Relaxed structures: P4/mcc NbTe4(110) on P4/mcc TaTe4(110)

1 cell of NbTe4(110) on 1 of TaTe4(110), with [001] along [001]; the film is strained by +0.0% and −0.4% in the plane and +0.2% along its normal. The learned potential PET-MAD placed the film on the substrate, for up to three pairs of terminations. DFT then relaxed up to 6 Å on each side of the interface, with the rest of the substrate held and the rest of the film rigid, and the same atoms of each slab alone.

The interface (6 Nb, 6 Ta and 48 Te atoms), relaxed in r2SCAN+rVV10:
60
Lattice="6.8657 0 0 0 9.2654 0 0 0 40.32" pbc="T T F"
Te 3.433 0.589 6.565
Te 6.863 8.676 6.573
Te 0 1.976 7.548
Te 3.429 7.295 7.553
Ta 5.152 -0.001 8.79
Ta 1.718 9.264 8.789
Te 3.433 2.22 9.48
Te 0.001 7.04 9.485
Te 6.862 0.847 10.958
Te 6.864 3.736 11.024
Te 3.431 5.53 11.022
Te 3.432 8.413 10.958
Te 3.433 2.474 12.383
Te 0 6.792 12.383
Ta 1.716 4.633 13.228
Ta 5.149 4.633 13.228
Te 0 2.474 14.073
Te 3.433 6.792 14.073
Te 3.433 3.781 15.363
Te 0 5.487 15.362
Te 3.429 0.817 15.714
Te 6.861 8.452 15.714
Te 6.861 2.167 17.029
Te 3.428 7.103 17.031
Ta 1.711 0.002 17.868
Ta 5.143 0.003 17.869
Te 3.426 2.162 18.714
Te 6.859 7.109 18.713
Te 6.861 0.851 20.032
Te 3.426 8.421 20.032
Te 6.855 3.789 20.314
Te 3.422 5.482 20.314
Te 3.421 2.467 21.642
Te 6.855 6.806 21.64
Nb 1.704 4.637 22.485
Nb 5.137 4.636 22.484
Te 6.855 2.469 23.34
Te 3.424 6.807 23.338
Te 3.422 3.808 24.645
Te 6.853 5.469 24.645
Te 3.422 0.858 24.992
Te 6.855 8.418 24.989
Te 6.852 2.181 26.294
Te 3.424 7.094 26.288
Nb 1.704 0.005 27.142
Nb 5.139 0.004 27.142
Te 3.418 2.177 27.996
Te 6.858 7.098 27.997
Te 6.851 0.895 29.337
Te 3.421 8.38 29.336
Te 6.856 3.781 29.413
Te 3.42 5.489 29.415
Te 3.422 2.402 30.905
Te 6.855 6.868 30.909
Nb 1.71 4.64 31.591
Nb 5.141 4.638 31.59
Te 6.853 2.675 32.838
Te 3.426 6.609 32.839
Te 3.422 4.058 33.82
Te 6.856 5.223 33.829

The strained slab of P4/mcc NbTe4(110) alone (6 Nb and 24 Te atoms), relaxed in r2SCAN+rVV10:
30
Lattice="6.8657 0 0 0 9.2654 0 0 0 26.88" pbc="T T F"
Te 6.852 4.109 6.699
Te 3.418 5.165 6.7
Te 3.418 2.642 7.678
Te 6.852 6.633 7.676
Nb 1.701 4.637 8.93
Nb 5.137 4.638 8.929
Te 6.851 2.428 9.658
Te 3.419 6.847 9.655
Te 3.418 3.833 11.103
Te 6.85 5.446 11.102
Te 3.418 0.918 11.282
Te 6.851 8.361 11.281
Te 6.849 2.183 12.578
Te 3.421 7.096 12.572
Nb 1.701 0.007 13.426
Nb 5.136 0.006 13.426
Te 3.415 2.179 14.28
Te 6.855 7.1 14.28
Te 6.848 0.898 15.621
Te 3.418 8.383 15.62
Te 6.853 3.783 15.697
Te 3.417 5.491 15.699
Te 3.419 2.405 17.189
Te 6.852 6.87 17.193
Nb 1.708 4.642 17.875
Nb 5.138 4.64 17.874
Te 6.85 2.677 19.122
Te 3.423 6.611 19.123
Te 3.419 4.06 20.104
Te 6.853 5.226 20.113
